Relaxed point defects in Cu2In2TeS3 (C2)

Each is one defect in a periodic cell, named by the atoms that it adds and removes. Nearby atoms may have rearranged, and its site needn't be the most stable one. Unless it was free, the lattice is the bulk crystal's, which may come from another functional.

One interstitial H atom (Cu12HIn12S18Te6, charge +1), loosely relaxed in r2SCAN:
49
Lattice="-3.8781 8.573 -5.0951 3.8781 8.573 5.0951 5.021 0 -10.1847" pbc="T T T"
Cu 1.863 8.563 -13.159
H 3.393 12.243 -11.711
S 2.517 7.031 -11.59
Te 5.013 10.172 -10.169
In 3.047 2.658 -9.513
In 3.016 8.367 -9.532
In 3.041 14.23 -9.31
S 1.145 9.884 -8.752
Cu 5.711 5.828 -8.136
Cu -0.646 8.575 -8.062
Cu 5.743 11.496 -8.045
S 3.779 1.14 -7.662
S 3.739 6.9 -7.647
S 3.757 12.589 -7.608
Cu 1.792 5.718 -7.218
Cu 1.786 11.445 -7.196
S 0.004 7.013 -6.512
S 6.394 9.923 -6.504
S 0.019 12.763 -6.501
S 6.121 4.399 -6.365
In 4.512 8.398 -5.8
In 4.342 2.539 -5.707
In 4.521 14.075 -5.74
Te 2.485 4.443 -5.079
Te 2.508 10.138 -5.096
Te 2.531 15.873 -5.104
In 0.51 14.128 -4.451
In 0.49 2.657 -4.39
In 0.56 8.307 -4.448
S -1.358 9.826 -3.759
S 4.967 7.1 -3.674
S 5.041 12.737 -3.688
Cu 3.227 5.73 -2.966
Cu 3.263 11.434 -2.993
S 1.266 1.157 -2.554
S 1.333 12.658 -2.594
S 1.26 6.869 -2.537
Cu -0.151 11.039 -2.363
Cu -0.71 5.741 -2.105
Cu 5.669 8.621 -2.104
S 3.882 9.92 -1.387
In 2.022 2.655 -0.71
In 1.995 8.392 -0.703
In 2.003 14.087 -0.65
Te 0.028 4.419 -0.002
Te 0.002 15.885 -0.036
S 2.506 7.075 1.381
S 2.505 12.773 1.422
Cu 3.145 8.633 2.941

One interstitial H atom (Cu12HIn12S18Te6, charge -1), loosely relaxed in r2SCAN:
49
Lattice="-3.8781 8.573 -5.0951 3.8781 8.573 5.0951 5.021 0 -10.1847" pbc="T T T"
Cu 1.797 8.663 -13.141
S 2.433 7.076 -11.566
S 2.485 12.765 -11.606
Te 5.003 10.099 -10.205
Te 5 15.839 -10.154
In 3.021 2.676 -9.545
In 2.995 8.36 -9.49
In 3.032 14.048 -9.512
S 1.123 9.91 -8.797
Cu 5.718 5.691 -8.14
Cu -0.672 8.607 -8.102
Cu 5.711 11.395 -8.076
S 3.701 1.203 -7.646
S 3.782 6.868 -7.648
S 3.735 12.545 -7.625
Cu 1.821 5.69 -7.288
Cu 1.811 11.355 -7.143
S 0.058 7.011 -6.641
S 6.33 9.865 -6.477
S 0.034 12.69 -6.435
In 4.489 2.661 -5.781
In 4.469 14.065 -5.775
In 4.427 8.354 -5.732
Te 2.505 4.439 -5.079
Te 2.477 15.843 -5.113
Te 2.337 9.981 -5.014
In 0.52 2.638 -4.394
In 0.502 14.065 -4.381
In 0.245 8.139 -4.308
H -1.026 6.961 -3.784
S 5.055 7.017 -3.694
S -1.465 10.007 -3.652
S 4.972 12.707 -3.719
Cu 3.167 11.407 -3.006
Cu 3.365 5.656 -2.928
S 1.237 1.152 -2.514
S 1.265 12.625 -2.499
Cu -0.78 5.96 -2.39
S 1.486 6.841 -2.44
Cu 5.648 8.585 -2.121
Cu -0.708 11.509 -2.101
S 3.892 9.919 -1.391
In 1.943 2.687 -0.652
In 2.046 8.369 -0.632
In 2.07 14.156 -0.642
Te -0.083 4.492 -0.139
S 2.506 7.022 1.444
S 2.479 12.672 1.379
Cu 3.132 8.585 3.026

One interstitial H atom (Cu12HIn12S18Te6, atomic moments summing to 0.8 μB), loosely relaxed in r2SCAN:
49
Lattice="-3.8781 8.573 -5.0951 3.8781 8.573 5.0951 5.021 0 -10.1847" pbc="T T T"
Cu 1.785 8.645 -13.14
S 2.437 7.073 -11.557
S 2.487 12.763 -11.609
Te 4.998 10.108 -10.211
Te 5.008 15.837 -10.158
In 2.991 2.694 -9.559
In 2.998 8.37 -9.477
In 3.028 14.053 -9.515
S 1.117 9.907 -8.793
Cu 5.721 5.723 -8.108
Cu -0.663 8.585 -8.077
Cu 5.704 11.4 -8.08
S 3.707 1.219 -7.673
S 3.757 6.86 -7.642
S 3.731 12.545 -7.632
Cu 1.788 5.707 -7.242
Cu 1.799 11.363 -7.144
S 0.008 7.008 -6.566
S 6.337 9.868 -6.484
S 0.026 12.702 -6.445
In 4.489 2.657 -5.785
In 4.451 14.066 -5.783
In 4.431 8.358 -5.749
Te 2.507 4.431 -5.076
Te 2.48 15.861 -5.106
Te 2.368 10.005 -5.028
In 0.533 2.632 -4.402
In 0.507 14.074 -4.39
In 0.305 8.197 -4.317
S 5.054 7.037 -3.697
S -1.467 9.967 -3.678
S 4.967 12.738 -3.707
H -0.989 6.894 -3.65
Cu 3.376 5.657 -2.955
Cu 3.192 11.4 -3.007
S 1.237 1.144 -2.524
S 1.493 6.861 -2.467
S 1.252 12.581 -2.539
Cu -0.714 5.928 -2.373
Cu 5.657 8.597 -2.126
Cu -0.728 11.479 -2.126
S 3.888 9.91 -1.392
In 1.949 2.68 -0.68
In 2.008 14.093 -0.687
In 2.033 8.387 -0.617
Te -0.07 4.511 -0.135
S 2.511 7.03 1.44
S 2.473 12.677 1.376
Cu 3.134 8.583 3.021

One interstitial P atom (Cu12In12PS18Te6, charge -3), loosely relaxed in r2SCAN:
49
Lattice="-3.8781 8.573 -5.0951 3.8781 8.573 5.0951 5.021 0 -10.1847" pbc="T T T"
Cu 1.762 8.689 -13.143
S 2.523 7.195 -11.604
Te 4.946 4.435 -10.149
Te 4.844 15.884 -10.136
Te 5.09 10.171 -10.038
In 2.64 14.267 -9.602
In 3.102 8.336 -9.507
In 2.801 2.807 -9.27
S 1.227 9.814 -8.797
Cu -0.336 8.282 -8.231
Cu 5.646 5.746 -8.034
Cu 5.404 12.097 -8.029
S 3.244 12.715 -7.845
S 3.587 6.781 -7.656
S 3.656 1.18 -7.56
Cu 1.626 11.31 -7.1
Cu 1.734 5.653 -6.982
S 6.239 4.13 -6.501
S -0.005 7.02 -6.377
P 5.874 10.577 -6.421
S -0.149 12.603 -6.43
In 4.857 8.224 -5.895
In 4.856 13.669 -5.888
In 4.389 2.622 -5.653
Te 2.717 15.56 -5.164
Te 2.575 10.035 -5.088
Te 2.324 4.28 -4.887
In 0.606 13.95 -4.495
In 0.507 8.434 -4.363
In 0.175 2.536 -4.104
S -1.416 9.918 -3.633
S 4.715 7.104 -3.491
S 4.773 12.744 -3.363
Cu 3.073 11.281 -2.851
Cu 3.106 5.634 -2.835
S 1.717 0.958 -2.661
S 1.191 6.912 -2.485
S 1.161 12.553 -2.488
Cu -0.772 5.831 -2.082
Cu -0.801 11.418 -1.988
Cu 5.636 8.5 -1.941
S 3.851 9.843 -1.224
In 1.781 2.497 -0.687
In 1.853 14.214 -0.749
In 1.984 8.316 -0.594
S 2.563 6.846 1.372
S 2.334 13.024 1.357
Cu 3.762 8.168 2.713
S 2.801 10.192 3.128

One interstitial P atom (Cu12In12PS18Te6, charge -1), loosely relaxed in r2SCAN:
49
Lattice="-3.8781 8.573 -5.0951 3.8781 8.573 5.0951 5.021 0 -10.1847" pbc="T T T"
Cu 1.772 8.635 -13.082
S 2.445 7.057 -11.544
S 2.409 12.704 -11.522
Te 4.929 4.386 -10.153
Te 5.046 10.106 -10.127
Te 4.875 15.878 -10.104
In 3.121 8.279 -9.465
In 2.804 14.165 -9.521
In 2.816 2.722 -9.375
S 1.307 9.857 -8.784
Cu -0.259 8.379 -8.157
Cu 5.448 11.868 -8.161
Cu 5.704 5.639 -8.055
S 3.665 1.18 -7.576
S 3.738 6.789 -7.559
S 3.449 12.726 -7.629
Cu 1.653 11.383 -7.115
Cu 1.805 5.68 -7.023
P 5.879 10.406 -6.482
S 0.023 7.008 -6.378
In 4.471 8.42 -5.796
In 4.396 2.61 -5.666
In 4.49 14.024 -5.745
Te 2.483 15.778 -5.09
Te 2.42 10.135 -4.99
Te 2.32 4.262 -4.944
In 0.536 13.915 -4.483
In 0.43 8.383 -4.315
In 0.203 2.509 -4.098
S 4.828 7.096 -3.664
S -1.458 9.904 -3.609
S 4.864 12.858 -3.531
Cu 3.118 5.69 -2.959
Cu 3.166 11.427 -2.844
S 1.736 0.966 -2.614
S 1.184 6.877 -2.476
S 1.182 12.575 -2.485
Cu -0.796 5.766 -2.076
Cu 5.582 8.581 -2.065
Cu -0.785 11.433 -2.021
S 3.734 4.089 -1.41
S 3.838 9.895 -1.273
In 1.819 2.508 -0.678
In 1.873 14.203 -0.729
In 2.015 8.309 -0.608
S 2.543 6.831 1.369
S 2.323 12.954 1.367
Cu 3.836 8.069 2.722
S 2.796 10.037 3.073

One interstitial P atom (Cu12In12PS18Te6, charge -2, atomic moments summing to 0.7 μB), loosely relaxed in r2SCAN:
49
Lattice="-3.8781 8.573 -5.0951 3.8781 8.573 5.0951 5.021 0 -10.1847" pbc="T T T"
Cu 1.764 8.698 -13.108
S 2.557 7.22 -11.579
Te 4.898 4.416 -10.181
Te 5.103 10.187 -10.056
Te 4.867 15.878 -10.113
In 2.76 14.168 -9.597
In 3.148 8.349 -9.475
In 2.784 2.765 -9.291
S 1.235 9.79 -8.776
Cu -0.335 8.261 -8.217
Cu 5.696 5.652 -8.091
Cu 5.413 12.002 -7.983
S 3.27 12.673 -7.777
S 3.659 1.179 -7.561
S 3.74 6.817 -7.573
Cu 1.551 11.343 -7.134
Cu 1.832 5.677 -6.99
S 6.246 4.107 -6.486
S 0.022 6.994 -6.367
P 5.884 10.435 -6.417
In 4.796 13.786 -5.878
In 4.456 8.443 -5.794
In 4.387 2.595 -5.64
Te 2.658 15.6 -5.177
Te 2.402 10.168 -4.998
Te 2.328 4.255 -4.908
In 0.6 13.93 -4.505
In 0.416 8.407 -4.329
In 0.175 2.516 -4.096
S 4.824 7.121 -3.671
S -1.458 9.943 -3.642
S 4.825 12.802 -3.391
Cu 3.142 5.702 -2.953
Cu 3.129 11.378 -2.78
S 1.726 0.952 -2.658
S 1.231 6.922 -2.493
S 1.159 12.573 -2.474
Cu -0.752 5.855 -2.102
Cu 5.624 8.507 -2
Cu -0.798 11.419 -2.002
S 3.689 4.099 -1.394
S 3.865 9.845 -1.243
In 1.772 2.517 -0.713
In 1.871 14.192 -0.718
In 1.996 8.325 -0.583
S 2.567 6.815 1.353
S 2.315 12.991 1.407
Cu 3.833 8.071 2.708
S 2.781 10.038 3.093

One interstitial Zn atom (Cu12In12S18Te6Zn), loosely relaxed in r2SCAN:
49
Lattice="-3.8781 8.573 -5.0951 3.8781 8.573 5.0951 5.021 0 -10.1847" pbc="T T T"
Cu 1.827 8.581 -13.186
S 2.579 6.981 -11.732
S 2.593 12.633 -11.527
Te 4.849 15.84 -10.161
Te 4.861 9.919 -10.113
In 3.092 2.546 -9.568
In 2.917 14.027 -9.476
In 2.814 8.061 -9.381
S 1.027 10.128 -8.842
Zn 0.776 7.098 -8.171
Cu -0.847 9.039 -8.242
Cu 6.104 5.539 -8.092
Cu 5.668 11.327 -8.12
S 3.747 12.535 -7.659
S 3.749 1.148 -7.614
Cu 2.44 5.374 -7.596
S 4.262 6.735 -7.604
Cu 1.747 11.532 -7.222
S 6.343 9.844 -6.507
S -0.039 12.76 -6.496
S -0.523 7.302 -6.308
In 4.629 14.042 -5.908
In 4.407 2.771 -5.824
In 4.514 8.278 -5.731
Te 2.368 4.552 -5.174
Te 2.485 10.071 -5.183
Te 2.576 15.779 -5.067
In 0.423 2.699 -4.517
In 0.587 13.974 -4.406
In 0.478 8.408 -4.303
S 5.042 12.628 -3.809
S -1.426 9.917 -3.675
S 4.978 7.014 -3.606
Cu 3.189 5.714 -2.977
Cu 3.247 11.325 -3.041
S 1.035 1.253 -2.588
S 1.227 6.83 -2.548
S 1.28 12.467 -2.531
Cu -0.707 5.633 -2.176
Cu 5.673 8.591 -2.079
Cu -0.648 11.303 -2.033
S 3.834 9.819 -1.406
In 1.989 2.614 -0.703
In 1.934 8.304 -0.646
In 1.75 13.995 -0.623
Te 0.022 4.396 -0.006
S 2.661 6.978 1.353
S 2.397 12.687 1.389
Cu 3.073 8.528 2.978

One interstitial Zn atom (Cu12In12S18Te6Zn, charge +1, atomic moments summing to 0.7 μB), loosely relaxed in r2SCAN:
49
Lattice="-3.8781 8.573 -5.0951 3.8781 8.573 5.0951 5.021 0 -10.1847" pbc="T T T"
Cu 1.884 8.563 -13.099
S 2.489 12.782 -11.643
S 2.527 6.942 -11.4
Te 5.027 15.873 -10.154
In 3.177 2.392 -9.564
Zn 3.287 5.516 -9.561
In 3.024 14.084 -9.564
In 2.971 8.66 -9.495
S 1.035 10.021 -8.769
Cu 5.588 5.657 -8.22
Cu 5.796 11.466 -8.088
Cu -0.739 8.724 -7.908
S 3.731 7.017 -7.692
S 3.805 12.575 -7.716
S 3.778 1.068 -7.555
Cu 1.797 5.761 -7.3
Cu 1.824 11.55 -7.237
S 6.355 9.851 -6.563
S 0.017 7.076 -6.474
S 0.099 12.906 -6.532
In -1.236 10.744 -6.003
In 4.47 2.72 -5.811
In 4.283 14.076 -5.84
In 4.517 8.411 -5.662
Te 2.484 4.49 -5.143
Te 2.475 10.139 -5.132
Te 2.495 15.923 -4.978
In 0.489 2.676 -4.464
In 0.481 14.113 -4.396
In 0.523 8.318 -4.309
S 5.167 12.72 -3.831
S 5.034 7.026 -3.668
S -1.347 9.81 -3.545
Cu 3.198 5.775 -3.003
Cu 3.183 11.409 -3.017
S 1.025 1.118 -2.658
S 1.287 12.628 -2.556
S 1.233 6.82 -2.465
Cu 5.65 8.548 -2.071
Cu -0.698 11.491 -2.139
Cu -0.673 5.585 -1.943
S 3.874 9.903 -1.45
In 2.01 8.376 -0.678
In 2.009 14.112 -0.679
Te 0.287 4.032 -0.08
Te 0.054 10.21 -0.021
S 2.406 6.978 1.367
S 2.521 12.797 1.403
Cu 3.052 8.471 2.967

One interstitial Zn atom (Cu32In32S48Te16Zn, charge +2), loosely relaxed in r2SCAN:
129
Lattice="15.2877 0 -5.0869 5.021 11.4307 -10.1847 -5.021 11.4307 10.1847" pbc="T T T"
S 18.926 12.719 -12.791
Cu 16.988 11.455 -12.258
Zn 17.069 14.119 -12.147
S 15.171 12.77 -11.453
In 13.224 11.066 -10.832
Te 17.783 10.135 -10.196
Te 11.378 12.973 -10.184
In 15.797 8.334 -9.523
In 9.388 11.182 -9.484
In 15.648 14.022 -9.241
S 13.918 9.855 -8.764
S 7.532 12.766 -8.797
S 13.838 15.642 -8.743
Cu 12.123 8.553 -8.076
Cu 5.911 11.316 -8.129
Cu 12.104 14.255 -8.044
S 10.151 9.686 -7.638
S 10.158 15.415 -7.629
S 16.525 18.273 -7.628
Cu 14.583 5.723 -7.248
Cu 8.163 8.562 -7.208
Cu 14.548 11.388 -7.155
Cu 8.197 14.286 -7.191
Cu 14.542 17.165 -7.161
S 12.8 7.008 -6.506
S 6.384 9.865 -6.469
S 12.775 12.712 -6.477
S 6.433 15.618 -6.497
S 12.767 18.464 -6.461
In 10.826 5.574 -5.937
In 4.484 8.335 -5.777
In 10.895 11.174 -5.774
In 10.898 16.907 -5.765
In 4.69 14.025 -5.719
Te 8.861 7.265 -5.079
Te 15.258 10.069 -5.058
Te 8.9 12.951 -5.095
Te 15.262 15.818 -5.082
Te 8.901 18.687 -5.113
Te 15.241 21.554 -5.092
Te 2.492 15.694 -5.035
In 13.398 2.649 -4.738
In 6.867 5.466 -4.415
In 13.266 8.304 -4.377
In 6.955 11.148 -4.373
In 13.27 14.04 -4.385
In 6.924 16.93 -4.375
In 13.254 19.779 -4.367
S 11.45 4.131 -3.825
S 5.015 7.024 -3.696
S 11.399 9.851 -3.689
S 5.043 12.667 -3.671
S 11.398 15.583 -3.686
S 4.991 18.416 -3.718
S 11.375 21.337 -3.68
Cu 9.637 2.856 -2.995
Cu 3.236 5.705 -2.989
Cu 3.237 11.387 -2.965
Cu 9.619 14.27 -2.974
Cu 9.615 19.988 -2.988
Cu 9.642 8.528 -2.95
Cu 3.229 17.204 -2.876
S 7.659 3.988 -2.555
S 1.274 6.856 -2.579
S 7.644 15.398 -2.55
S 7.615 21.082 -2.586
S 14.017 6.785 -2.535
S 7.667 9.653 -2.521
S 1.275 12.49 -2.458
S 14.031 12.54 -2.542
S 14.028 18.27 -2.538
Cu 5.68 2.848 -2.126
Cu 12.061 5.613 -2.095
Cu 5.663 8.558 -2.099
Cu 12.05 11.411 -2.111
Cu 5.662 14.271 -2.13
Cu 12.049 17.135 -2.107
Cu 5.624 19.968 -2.121
S 3.91 4.163 -1.416
S 10.294 6.946 -1.398
S 3.878 9.853 -1.389
S 10.269 12.716 -1.404
S 3.858 15.55 -1.419
S 10.259 18.44 -1.414
S 3.861 21.3 -1.397
In 2.039 2.619 -0.739
In 8.355 5.493 -0.695
In 1.979 8.333 -0.693
In 8.396 11.182 -0.68
In 8.38 16.904 -0.693
In 1.972 19.785 -0.68
In 1.979 14.041 -0.616
Te 0.085 4.45 -0.054
Te 6.372 7.25 0.015
Te 12.772 10.092 -0.007
Te 6.368 12.939 -0.046
Te 12.763 15.82 0.001
Te 6.372 18.673 -0.013
In 4.352 16.915 0.644
In 4.383 5.471 0.697
In 10.788 8.316 0.669
In 4.375 11.181 0.696
In 10.771 14.049 0.675
S 2.5 7.007 1.387
S 8.904 9.835 1.383
S 2.501 12.707 1.438
S 8.89 15.585 1.384
S 2.487 18.446 1.387
Cu 7.08 14.289 2.036
Cu 0.724 5.719 2.121
Cu 7.11 8.562 2.127
Cu 0.71 11.404 2.131
Cu 0.709 17.138 2.114
S 5.13 9.68 2.543
S 11.527 12.546 2.529
S 5.111 15.399 2.494
Cu 9.557 11.401 2.94
Cu 3.144 8.56 2.969
Cu 3.14 14.284 2.998
S 7.72 12.665 3.546
S 1.359 9.845 3.695
S 1.352 15.58 3.687
In -0.534 8.319 4.389
In 5.829 11.179 4.401
In -0.539 14.049 4.398
Te 3.863 12.959 5.104
In 1.845 11.191 5.77
S -0.015 12.732 6.484
Cu -1.79 11.413 7.196

One interstitial Ag atom (AgCu12In12S18Te6, charge +1), relaxed in r2SCAN:
49
Lattice="-3.8781 8.573 -5.0951 3.8781 8.573 5.0951 5.021 0 -10.1847" pbc="T T T"
Cu 1.876 8.56 -13.178
S 2.555 7.028 -11.623
S 2.462 12.738 -11.582
Te 4.974 15.847 -10.184
In 3.134 2.536 -9.58
In 3.033 8.339 -9.522
In 2.983 14.059 -9.518
S 1.117 9.813 -8.815
Cu 5.735 5.709 -8.076
Cu -0.636 8.419 -8.103
Cu 5.73 11.415 -8.071
S 3.784 1.119 -7.65
S 3.765 6.842 -7.669
S 3.733 12.524 -7.695
Cu 1.762 11.372 -7.263
Cu 1.793 5.704 -7.224
S 6.382 9.837 -6.539
S -0.001 12.698 -6.55
S 0.025 7.046 -6.324
In 4.568 14.046 -5.924
In 4.481 2.61 -5.768
In 4.477 8.34 -5.814
Te 2.457 15.854 -5.312
Te 2.495 4.398 -5.107
Te 2.527 10.156 -5.114
In 0.413 14.027 -4.474
In 0.536 2.588 -4.413
In 0.566 8.439 -4.286
S 5.147 12.701 -3.8
S 4.981 7.027 -3.731
S -1.392 9.889 -3.713
Ag 3.086 14.205 -3.225
Cu 3.225 5.702 -2.989
Cu 3.238 11.484 -3.005
S 1.284 1.058 -2.588
S 1.267 6.837 -2.528
S 1.182 12.553 -2.482
Cu 5.602 8.721 -2.324
Cu -0.693 5.694 -2.096
Cu -0.85 11.39 -2.096
S 3.856 9.903 -1.428
In 2.006 2.578 -0.747
In 1.993 8.348 -0.685
In 1.935 14.042 -0.498
Te 0.048 4.372 -0.008
Te -0.006 10.119 -0.015
S 2.493 7.02 1.394
S 2.535 12.676 1.475
Cu 3.165 8.57 2.944

One interstitial Ag atom (AgCu12In12S18Te6, charge -1), loosely relaxed in r2SCAN:
49
Lattice="-3.8781 8.573 -5.0951 3.8781 8.573 5.0951 5.021 0 -10.1847" pbc="T T T"
Cu 1.871 8.478 -13.233
S 2.464 6.983 -11.606
In 3.011 8.245 -9.531
In 3.071 14.05 -9.535
S 1.17 9.8 -8.785
Cu 5.721 11.355 -8.176
Cu 5.723 5.638 -8.137
Cu -0.632 8.507 -8.118
S 3.77 1.215 -7.798
S 3.741 12.523 -7.733
Ag 2.011 2.952 -7.62
S 3.793 6.801 -7.641
Cu 1.814 11.377 -7.248
Cu 1.875 5.856 -6.948
S 6.473 9.68 -6.733
S 6.258 4.164 -6.471
S 0.034 12.673 -6.538
S 0.094 7.285 -6.324
In 4.539 2.48 -5.792
In 4.577 8.315 -5.81
In 4.599 13.769 -5.619
In 6.497 11.667 -5.207
Te 2.593 15.742 -5.167
Te 2.661 10.174 -5.072
Te 2.558 4.297 -4.948
In 0.594 13.982 -4.467
In 0.454 2.576 -4.335
In 0.588 8.539 -4.272
S 5.064 7.023 -3.706
S -1.434 9.889 -3.686
S 4.192 13.222 -2.987
Cu 3.287 5.775 -2.902
Cu 3.041 11.249 -2.758
S 1.298 1.061 -2.562
S 1.263 6.853 -2.571
S 0.997 12.456 -2.554
Cu -0.76 5.723 -2.194
Cu 5.77 8.58 -2.122
Cu -0.941 11.431 -2.087
S 3.836 9.72 -1.274
In 2.257 13.988 -0.949
In 2.005 2.582 -0.712
In 1.934 8.205 -0.596
Te 0.061 4.386 -0.115
Te -0.053 10.031 -0.081
Te 0.131 15.69 -0.061
S 2.484 12.731 1.302
S 2.552 6.874 1.405
Cu 3.281 8.403 2.946

One interstitial Ag atom (AgCu12In12S18Te6, atomic moments summing to 0.7 μB), loosely relaxed in r2SCAN:
49
Lattice="-3.8781 8.573 -5.0951 3.8781 8.573 5.0951 5.021 0 -10.1847" pbc="T T T"
Cu 1.861 8.623 -13.244
S 2.611 7.013 -11.826
S 2.548 12.691 -11.544
Te 4.934 10.024 -10.164
Te 4.892 15.86 -10.201
In 3.116 2.545 -9.574
In 2.882 8.214 -9.532
In 2.964 14.061 -9.491
S 1.079 10.037 -8.769
Ag 0.79 6.79 -8.411
Cu 5.904 5.589 -8.09
Cu -0.785 8.857 -8.068
Cu 5.697 11.379 -8.109
S 3.776 12.575 -7.659
S 3.791 1.164 -7.619
S 4.064 6.841 -7.638
Cu 2.54 5.199 -7.511
Cu 1.792 11.526 -7.223
S 6.349 9.86 -6.523
S -0.005 12.765 -6.494
S -0.352 7.276 -6.279
In 4.635 14.111 -5.904
In 4.463 2.702 -5.761
In 4.501 8.332 -5.727
Te 2.454 4.48 -5.097
Te 2.496 10.127 -5.13
Te 2.495 15.831 -5.138
In 0.459 2.672 -4.504
In 0.549 14.039 -4.408
In 0.495 8.45 -4.278
S 5.064 12.606 -3.79
S -1.396 9.981 -3.673
S 5.001 7.035 -3.641
Cu 3.224 11.4 -2.991
Cu 3.233 5.751 -2.941
S 1.093 1.222 -2.583
S 1.272 6.866 -2.537
S 1.29 12.578 -2.523
Cu -0.665 5.667 -2.213
Cu 5.687 8.642 -2.156
Cu -0.658 11.427 -2.061
S 3.856 9.851 -1.425
In 2.009 2.632 -0.725
In 1.971 8.332 -0.642
In 1.853 14.079 -0.61
Te 0.015 4.407 -0.044
S 2.559 6.982 1.38
S 2.449 12.7 1.379
Cu 3.085 8.555 2.941

One interstitial Mg atom (Cu12In12MgS18Te6, charge +2), relaxed in r2SCAN:
49
Lattice="-3.8781 8.573 -5.0951 3.8781 8.573 5.0951 5.021 0 -10.1847" pbc="T T T"
Cu 1.887 8.607 -13.185
S 2.567 7.062 -11.636
S 2.51 12.743 -11.607
Te 4.945 15.881 -10.169
In 3.135 2.518 -9.556
In 3.042 8.374 -9.526
In 2.966 14.064 -9.531
S 1.106 9.826 -8.826
Cu 5.715 5.704 -8.072
Cu -0.655 8.461 -8.12
Cu 5.717 11.384 -8.076
S 3.767 6.867 -7.674
S 3.729 12.512 -7.724
S 3.769 1.108 -7.622
Cu 1.749 11.394 -7.282
Cu 1.848 5.717 -7.193
S -0.035 12.687 -6.568
S 6.369 9.837 -6.516
S -0.036 6.988 -6.391
In 4.62 14.043 -6.015
In 4.51 2.633 -5.787
In 4.478 8.327 -5.787
Te 2.476 15.748 -5.215
Te 2.502 4.394 -5.107
Te 2.5 10.153 -5.144
In 0.313 14.018 -4.507
In 0.543 2.589 -4.425
In 0.543 8.433 -4.304
S 5.092 12.768 -3.794
S 4.973 7.014 -3.706
S -1.375 9.927 -3.721
Mg 3.194 14.128 -3.143
Cu 3.201 5.701 -2.998
Cu 3.287 11.356 -3.026
S 1.258 1.053 -2.593
S 1.25 6.832 -2.552
S 1.34 12.671 -2.51
Cu 5.632 8.644 -2.248
Cu -0.696 5.703 -2.083
Cu -0.736 11.466 -2.148
S 3.881 9.858 -1.408
In 1.958 2.582 -0.758
In 1.971 8.349 -0.706
In 1.867 14.053 -0.361
Te 0.004 10.151 -0.053
Te 0.014 4.383 0.007
S 2.456 7.027 1.383
S 2.538 12.648 1.524
Cu 3.142 8.562 2.937

One interstitial Mg atom (Cu12In12MgS18Te6), loosely relaxed in r2SCAN:
49
Lattice="-3.8781 8.573 -5.0951 3.8781 8.573 5.0951 5.021 0 -10.1847" pbc="T T T"
Cu 1.923 8.558 -13.196
S 2.639 6.866 -11.8
S 2.63 12.589 -11.539
Te 5.001 15.821 -10.206
Te 4.86 9.819 -10.113
Mg 4.3 7.07 -9.955
In 3.004 2.578 -9.477
In 3.027 14.026 -9.519
In 1.722 8.116 -8.997
S 0.634 10.395 -8.598
Cu 5.715 11.298 -8.173
Cu 5.928 5.493 -8.089
Cu -0.883 8.67 -7.978
S 3.817 12.537 -7.681
S 3.846 1.137 -7.611
S 4.022 6.632 -7.527
Cu 1.79 5.852 -7.332
Cu 1.849 11.599 -7.12
S -0.065 7.067 -6.498
S 6.346 9.884 -6.471
S 0.021 12.859 -6.426
In 4.613 14.049 -5.877
In 4.424 2.766 -5.798
In 4.548 8.279 -5.791
Te 2.423 4.563 -5.148
Te 2.53 10.066 -5.146
Te 2.563 15.8 -5.069
In 0.579 2.651 -4.472
In 0.539 8.306 -4.379
In 0.536 14.065 -4.313
S 5.068 7.012 -3.672
S -1.329 9.857 -3.737
S 5.047 12.755 -3.742
Cu 3.261 11.427 -3.053
Cu 3.251 5.748 -2.972
S 1.018 1.152 -2.542
S 1.289 6.856 -2.492
S 1.275 12.493 -2.519
Cu -0.616 5.528 -2.222
Cu 5.769 8.546 -2.108
Cu -0.61 11.234 -2.049
S 3.994 9.906 -1.476
In 2.18 2.537 -0.802
In 2.112 8.485 -0.709
In 1.971 14.026 -0.674
Te 0.076 4.244 -0.034
S 2.484 12.609 1.317
S 2.5 7.009 1.352
Cu 3.004 8.494 3.004

One interstitial Mg atom (Cu12In12MgS18Te6, charge +1, atomic moments summing to 0.7 μB), relaxed in r2SCAN:
49
Lattice="-3.8781 8.573 -5.0951 3.8781 8.573 5.0951 5.021 0 -10.1847" pbc="T T T"
Cu 1.905 8.628 -13.202
S 2.542 7.05 -11.65
S 2.515 12.781 -11.634
Te 4.993 15.872 -10.188
In 3.041 8.384 -9.565
In 3.128 2.543 -9.548
In 2.993 14.072 -9.546
S 1.081 9.789 -8.864
Cu -0.697 8.406 -8.214
Cu 5.717 11.36 -8.119
Cu 5.675 5.8 -8.044
S 3.719 6.917 -7.669
S 3.748 12.516 -7.742
S 3.775 1.105 -7.622
Cu 1.76 11.372 -7.345
Cu 1.813 5.742 -7.221
S -0.022 12.663 -6.709
S 6.366 9.858 -6.507
S -0.019 7.029 -6.403
In 4.526 14.098 -6.003
In 4.528 2.643 -5.798
In 4.476 8.36 -5.782
Te 2.496 4.397 -5.159
Te 2.29 15.591 -5.174
Te 2.52 10.203 -5.132
In 0.555 2.581 -4.443
In 0.557 8.467 -4.323
In -0.031 13.655 -4.286
S -1.365 9.962 -3.75
S 5.102 12.795 -3.816
S 4.984 7.011 -3.732
S -1.29 4.037 -3.474
Mg 3.14 14.095 -3.117
Cu 3.175 5.717 -3.044
Cu 3.389 11.311 -2.979
S 1.263 1.048 -2.613
S 1.244 6.866 -2.56
Cu -0.649 11.658 -2.321
Cu 5.697 8.559 -2.207
S 1.568 12.557 -2.214
Cu -0.675 5.719 -2.014
S 3.941 9.785 -1.386
In 2.007 2.604 -0.832
In 1.955 8.382 -0.694
In 1.98 14.066 -0.24
Te -0.049 10.196 -0.135
Te 0.05 4.378 0.054
S 2.381 7.14 1.405
Cu 3.149 8.609 2.945
